Relaxed structures from a DFT study of the reaction SiH3CH3(g) → SiH2CH3* + H* (dissociative adsorption) at the two atoms of one dimer (bare Si and bare Si) on clean Si0.25Ge0.75(001)-2×1, strained to the lattice of Si (−3.0%)

They can include metastable forms and reference structures, such as a clean host or a free molecule. Learned potentials proposed many of the starting structures, and made any amorphous part.

A slab (CGe83H38Si30), relaxed in r2SCAN+rVV10 with the first 64 atoms held:
152
Lattice="15.3748 0 0 0 15.3748 0 0 0 27.5" pbc="T T F"
H 1.922 0.773 6
H 5.766 0.773 6
H 9.609 0.773 6
H 13.453 0.773 6
H 1.922 3.07 6
H 5.766 3.07 6
H 9.609 3.07 6
H 13.453 3.07 6
H 1.922 4.617 6
H 9.609 4.617 6
H 13.453 4.617 6
H 5.766 4.654 6.033
H 1.922 6.914 6
H 5.766 6.877 6.033
H 9.609 6.914 6
H 13.453 6.914 6
H 1.922 8.461 6
H 5.766 8.461 6
H 9.609 8.461 6
H 13.453 8.498 6.033
H 13.453 10.72 6.033
H 1.922 10.758 6
H 5.766 10.758 6
H 9.609 10.758 6
H 1.922 12.342 6.033
H 5.766 12.342 6.033
H 9.609 12.305 6
H 13.453 12.305 6
H 1.922 14.564 6.033
H 5.766 14.564 6.033
H 9.609 14.601 6
H 13.453 14.601 6
Ge 1.922 1.922 7.026
Ge 5.766 1.922 7.026
Ge 9.609 1.922 7.026
Ge 13.453 1.922 7.026
Ge 1.922 5.766 7.026
Si 5.766 5.766 7.026
Ge 9.609 5.766 7.026
Ge 13.453 5.766 7.026
Ge 1.922 9.609 7.026
Ge 5.766 9.609 7.026
Ge 9.609 9.609 7.026
Si 13.453 9.609 7.026
Si 1.922 13.453 7.026
Si 5.766 13.453 7.026
Ge 9.609 13.453 7.026
Ge 13.453 13.453 7.026
Ge 0 1.922 8.456
Ge 3.844 1.922 8.456
Si 7.687 1.922 8.456
Ge 11.531 1.922 8.456
Ge 0 5.766 8.456
Si 3.844 5.766 8.456
Ge 7.687 5.766 8.456
Ge 11.531 5.766 8.456
Ge 0 9.609 8.456
Ge 3.844 9.609 8.456
Ge 7.687 9.609 8.456
Si 11.531 9.609 8.456
Ge 0 13.453 8.456
Ge 3.844 13.453 8.456
Si 7.687 13.453 8.456
Ge 11.531 13.453 8.456
Si 7.663 0.002 9.795
Si 11.559 11.508 9.812
Ge 3.866 0 9.909
Ge 11.607 0 9.913
Si 15.352 0.003 9.869
Ge 7.613 3.818 9.879
Ge 11.533 3.839 9.903
Ge 15.294 3.847 9.901
Ge 3.86 3.879 9.872
Ge 0.028 7.685 9.908
Ge 3.876 7.657 9.886
Ge 7.687 7.684 9.898
Ge 11.599 7.708 9.87
Ge 3.835 11.53 9.902
Si 15.356 11.529 9.863
Ge 7.651 11.559 9.88
Ge 1.892 3.872 11.239
Si 1.875 11.509 11.207
Ge 9.656 11.523 11.207
Ge 9.572 15.329 11.19
Si 1.889 15.363 11.188
Ge 9.561 3.819 11.257
Si 1.961 7.723 11.255
Ge 9.657 7.701 11.262
Ge 13.431 11.533 11.297
Ge 5.833 0.002 11.359
Si 13.521 0.025 11.359
Ge 13.405 3.813 11.44
Ge 5.73 3.86 11.427
Ge 5.79 7.686 11.4
Ge 13.494 7.678 11.396
Ge 5.746 11.548 11.405
Ge 1.908 1.886 12.592
Si 1.927 9.632 12.568
Si 9.635 9.63 12.6
Ge 1.925 13.444 12.579
Si 9.583 13.435 12.586
Ge 9.566 1.862 12.659
Ge 9.629 5.747 12.675
Ge 1.921 5.819 12.675
Si 13.442 1.866 12.823
Ge 13.441 9.632 12.831
Ge 13.448 13.475 12.784
Ge 5.732 1.912 12.883
Ge 5.799 5.791 12.925
Ge 13.48 5.761 12.908
Ge 5.787 9.614 12.876
Ge 5.787 13.475 12.896
Ge 0.106 9.678 14.145
Ge 11.419 13.622 14.136
Si 3.714 1.793 14.165
Ge 11.478 1.784 14.194
Ge 0.022 2.022 14.186
Ge 3.728 9.533 14.172
Ge 11.429 9.474 14.199
Ge 7.852 9.739 14.168
Ge 0.052 13.272 14.207
Si 7.829 13.353 14.154
Si 3.756 13.651 14.165
Ge 7.709 2.027 14.324
Si 0.075 5.613 14.252
Ge 7.815 5.692 14.302
Ge 3.792 5.93 14.308
Ge 11.488 5.946 14.298
Si 0.935 7.621 14.928
Ge 2.86 3.833 15.025
Ge 2.865 11.626 14.996
Ge 10.525 11.562 14.999
Ge 0.967 15.344 15.024
Si 8.684 15.364 14.96
Ge 10.602 3.854 15.071
Si 8.677 7.736 15.174
Si 8.23 11.587 15.708
Ge 3.345 0.028 15.811
Si 10.985 7.746 15.836
Ge 0.493 3.823 15.853
Ge 3.167 7.769 15.871
Ge 0.518 11.466 15.869
Ge 10.961 15.366 15.862
Ge 8.246 3.855 15.952
H 5.929 8.885 16.358
H 8.042 7.822 16.813
H 6.054 6.487 16.942
Si 6.522 7.857 17.233
C 6.542 8.308 19.03
H 6.989 9.292 19.176
H 5.514 8.336 19.4
H 7.098 7.574 19.614

A slab (CGe83H38Si30), relaxed in r2SCAN+rVV10 with the first 64 atoms held:
152
Lattice="15.3748 0 0 0 15.3748 0 0 0 27.5" pbc="T T F"
H 1.922 0.773 6
H 5.766 0.773 6
H 9.609 0.773 6
H 13.453 0.773 6
H 1.922 3.07 6
H 5.766 3.07 6
H 9.609 3.07 6
H 13.453 3.07 6
H 1.922 4.617 6
H 9.609 4.617 6
H 13.453 4.617 6
H 5.766 4.654 6.033
H 1.922 6.914 6
H 5.766 6.877 6.033
H 9.609 6.914 6
H 13.453 6.914 6
H 1.922 8.461 6
H 5.766 8.461 6
H 9.609 8.461 6
H 13.453 8.498 6.033
H 13.453 10.72 6.033
H 1.922 10.758 6
H 5.766 10.758 6
H 9.609 10.758 6
H 1.922 12.342 6.033
H 5.766 12.342 6.033
H 9.609 12.305 6
H 13.453 12.305 6
H 1.922 14.564 6.033
H 5.766 14.564 6.033
H 9.609 14.601 6
H 13.453 14.601 6
Ge 1.922 1.922 7.026
Ge 5.766 1.922 7.026
Ge 9.609 1.922 7.026
Ge 13.453 1.922 7.026
Ge 1.922 5.766 7.026
Si 5.766 5.766 7.026
Ge 9.609 5.766 7.026
Ge 13.453 5.766 7.026
Ge 1.922 9.609 7.026
Ge 5.766 9.609 7.026
Ge 9.609 9.609 7.026
Si 13.453 9.609 7.026
Si 1.922 13.453 7.026
Si 5.766 13.453 7.026
Ge 9.609 13.453 7.026
Ge 13.453 13.453 7.026
Ge 0 1.922 8.456
Ge 3.844 1.922 8.456
Si 7.687 1.922 8.456
Ge 11.531 1.922 8.456
Ge 0 5.766 8.456
Si 3.844 5.766 8.456
Ge 7.687 5.766 8.456
Ge 11.531 5.766 8.456
Ge 0 9.609 8.456
Ge 3.844 9.609 8.456
Ge 7.687 9.609 8.456
Si 11.531 9.609 8.456
Ge 0 13.453 8.456
Ge 3.844 13.453 8.456
Si 7.687 13.453 8.456
Ge 11.531 13.453 8.456
Si 7.663 0.002 9.795
Si 11.558 11.508 9.813
Ge 3.867 0.001 9.909
Ge 11.607 0 9.913
Si 15.352 0.003 9.869
Ge 7.613 3.818 9.879
Ge 11.534 3.84 9.902
Ge 15.295 3.846 9.902
Ge 3.86 3.878 9.872
Ge 0.028 7.686 9.907
Ge 3.877 7.658 9.886
Ge 7.687 7.684 9.898
Ge 11.599 7.709 9.87
Ge 3.834 11.529 9.902
Si 15.356 11.529 9.863
Ge 7.651 11.559 9.88
Ge 1.893 3.868 11.24
Si 1.874 11.506 11.208
Ge 9.655 11.524 11.207
Ge 9.571 15.329 11.189
Si 1.889 15.363 11.186
Ge 9.562 3.821 11.257
Si 1.961 7.723 11.255
Ge 9.656 7.703 11.263
Ge 13.431 11.535 11.297
Ge 5.833 0.001 11.358
Si 13.521 0.026 11.359
Ge 13.406 3.813 11.44
Ge 5.73 3.858 11.428
Ge 5.79 7.685 11.4
Ge 13.494 7.679 11.395
Ge 5.745 11.547 11.405
Ge 1.907 1.883 12.596
Si 1.926 9.63 12.572
Si 9.635 9.63 12.602
Ge 1.925 13.443 12.575
Si 9.583 13.437 12.586
Ge 9.567 1.864 12.657
Ge 9.63 5.749 12.674
Ge 1.921 5.818 12.671
Si 13.442 1.867 12.824
Ge 13.441 9.635 12.832
Ge 13.448 13.477 12.785
Ge 5.732 1.91 12.883
Ge 5.799 5.789 12.925
Ge 13.481 5.762 12.907
Ge 5.786 9.612 12.876
Ge 5.788 13.474 12.895
Ge 11.418 13.622 14.137
Si 3.716 1.785 14.169
Ge 11.478 1.783 14.194
Ge 0.019 2.031 14.191
Si 0.078 5.622 14.248
Ge 3.73 9.525 14.176
Ge 11.429 9.476 14.2
Ge 0.103 9.687 14.15
Ge 7.85 9.737 14.17
Ge 0.056 13.283 14.203
Si 7.827 13.351 14.154
Si 3.755 13.646 14.161
Ge 7.711 2.024 14.321
Ge 7.815 5.69 14.301
Ge 3.789 5.922 14.304
Ge 11.488 5.945 14.297
Si 0.935 7.631 14.929
Ge 2.86 3.824 15.026
Ge 2.867 11.62 14.993
Ge 10.523 11.563 15.002
Ge 0.968 15.355 15.027
Si 8.685 15.36 14.96
Ge 10.602 3.853 15.071
Si 8.68 7.733 15.172
Si 8.227 11.586 15.709
Ge 3.347 0.02 15.813
Si 10.988 7.744 15.836
Ge 0.493 3.834 15.853
Ge 3.168 7.761 15.872
Ge 0.521 11.478 15.868
Ge 10.961 15.365 15.862
Ge 8.245 3.851 15.95
H 5.929 8.902 16.373
H 8.032 7.825 16.828
H 6.041 6.496 16.916
Si 6.513 7.859 17.236
C 6.503 8.279 19.041
H 6.969 9.25 19.213
H 5.468 8.325 19.389
H 7.029 7.524 19.625

A slab (CGe83H38Si30), relaxed in r2SCAN+rVV10 with the first 64 atoms held:
152
Lattice="15.3748 0 0 0 15.3748 0 0 0 27.5" pbc="T T F"
H 1.922 0.773 6
H 5.766 0.773 6
H 9.609 0.773 6
H 13.453 0.773 6
H 1.922 3.07 6
H 5.766 3.07 6
H 9.609 3.07 6
H 13.453 3.07 6
H 1.922 4.617 6
H 9.609 4.617 6
H 13.453 4.617 6
H 5.766 4.654 6.033
H 1.922 6.914 6
H 5.766 6.877 6.033
H 9.609 6.914 6
H 13.453 6.914 6
H 1.922 8.461 6
H 5.766 8.461 6
H 9.609 8.461 6
H 13.453 8.498 6.033
H 13.453 10.72 6.033
H 1.922 10.758 6
H 5.766 10.758 6
H 9.609 10.758 6
H 1.922 12.342 6.033
H 5.766 12.342 6.033
H 9.609 12.305 6
H 13.453 12.305 6
H 1.922 14.564 6.033
H 5.766 14.564 6.033
H 9.609 14.601 6
H 13.453 14.601 6
Ge 1.922 1.922 7.026
Ge 5.766 1.922 7.026
Ge 9.609 1.922 7.026
Ge 13.453 1.922 7.026
Ge 1.922 5.766 7.026
Si 5.766 5.766 7.026
Ge 9.609 5.766 7.026
Ge 13.453 5.766 7.026
Ge 1.922 9.609 7.026
Ge 5.766 9.609 7.026
Ge 9.609 9.609 7.026
Si 13.453 9.609 7.026
Si 1.922 13.453 7.026
Si 5.766 13.453 7.026
Ge 9.609 13.453 7.026
Ge 13.453 13.453 7.026
Ge 0 1.922 8.456
Ge 3.844 1.922 8.456
Si 7.687 1.922 8.456
Ge 11.531 1.922 8.456
Ge 0 5.766 8.456
Si 3.844 5.766 8.456
Ge 7.687 5.766 8.456
Ge 11.531 5.766 8.456
Ge 0 9.609 8.456
Ge 3.844 9.609 8.456
Ge 7.687 9.609 8.456
Si 11.531 9.609 8.456
Ge 0 13.453 8.456
Ge 3.844 13.453 8.456
Si 7.687 13.453 8.456
Ge 11.531 13.453 8.456
Si 7.664 0.002 9.795
Si 11.56 11.507 9.816
Ge 3.865 0 9.907
Ge 11.608 0 9.913
Si 15.351 0.002 9.87
Ge 7.615 3.817 9.877
Ge 11.539 3.841 9.904
Ge 15.293 3.847 9.902
Ge 3.858 3.877 9.869
Ge 0.027 7.686 9.909
Ge 3.876 7.657 9.885
Ge 7.689 7.684 9.899
Ge 11.598 7.709 9.873
Ge 3.831 11.53 9.899
Si 15.355 11.529 9.865
Ge 7.652 11.56 9.877
Ge 1.892 3.867 11.238
Si 1.874 11.507 11.209
Ge 9.654 11.52 11.208
Ge 9.573 15.327 11.188
Si 1.888 15.36 11.187
Ge 9.564 3.818 11.253
Si 1.96 7.722 11.254
Ge 9.656 7.702 11.27
Ge 13.432 11.531 11.305
Ge 5.831 0.002 11.354
Si 13.521 0.025 11.361
Ge 13.409 3.82 11.449
Ge 5.729 3.856 11.419
Ge 5.791 7.685 11.396
Ge 13.493 7.681 11.4
Ge 5.743 11.552 11.396
Ge 1.906 1.882 12.593
Si 1.928 9.63 12.57
Si 9.627 9.631 12.612
Ge 1.928 13.442 12.579
Si 9.585 13.434 12.585
Ge 9.566 1.863 12.654
Ge 9.629 5.742 12.676
Ge 1.921 5.815 12.669
Si 13.443 1.868 12.826
Ge 13.444 9.63 12.847
Ge 13.449 13.477 12.79
Ge 5.729 1.911 12.877
Ge 5.798 5.784 12.913
Ge 13.488 5.771 12.923
Ge 5.783 9.618 12.861
Ge 5.786 13.476 12.888
Si 7.825 13.354 14.144
Ge 11.417 13.625 14.14
Si 3.715 1.793 14.163
Ge 11.476 1.789 14.192
Ge 0.022 2.027 14.19
Ge 3.737 9.535 14.165
Ge 11.422 9.486 14.21
Ge 0.119 9.671 14.159
Ge 7.829 9.749 14.175
Ge 0.058 13.277 14.208
Si 3.76 13.65 14.164
Ge 7.707 2.024 14.314
Si 0.093 5.632 14.263
Ge 7.806 5.677 14.295
Ge 3.797 5.926 14.296
Ge 11.484 5.95 14.306
Ge 2.862 3.833 15.022
Si 0.988 7.63 14.953
Ge 2.874 11.624 14.997
Ge 10.509 11.572 15.009
Ge 0.973 15.35 15.026
Si 8.679 15.362 14.954
Ge 10.598 3.856 15.076
Si 8.648 7.731 15.147
Si 8.208 11.598 15.71
Ge 3.352 0.028 15.812
Si 10.946 7.75 15.829
Ge 0.498 3.83 15.854
Ge 8.236 3.843 15.949
Ge 3.239 7.77 15.879
Ge 0.526 11.471 15.87
Ge 10.954 15.372 15.86
H 7.705 7.859 16.62
Si 8.037 7.714 18.137
H 8.797 6.454 18.259
H 8.857 8.898 18.462
H 5.777 6.835 18.576
H 5.812 8.596 18.733
C 6.364 7.679 18.939
H 6.477 7.58 20.021
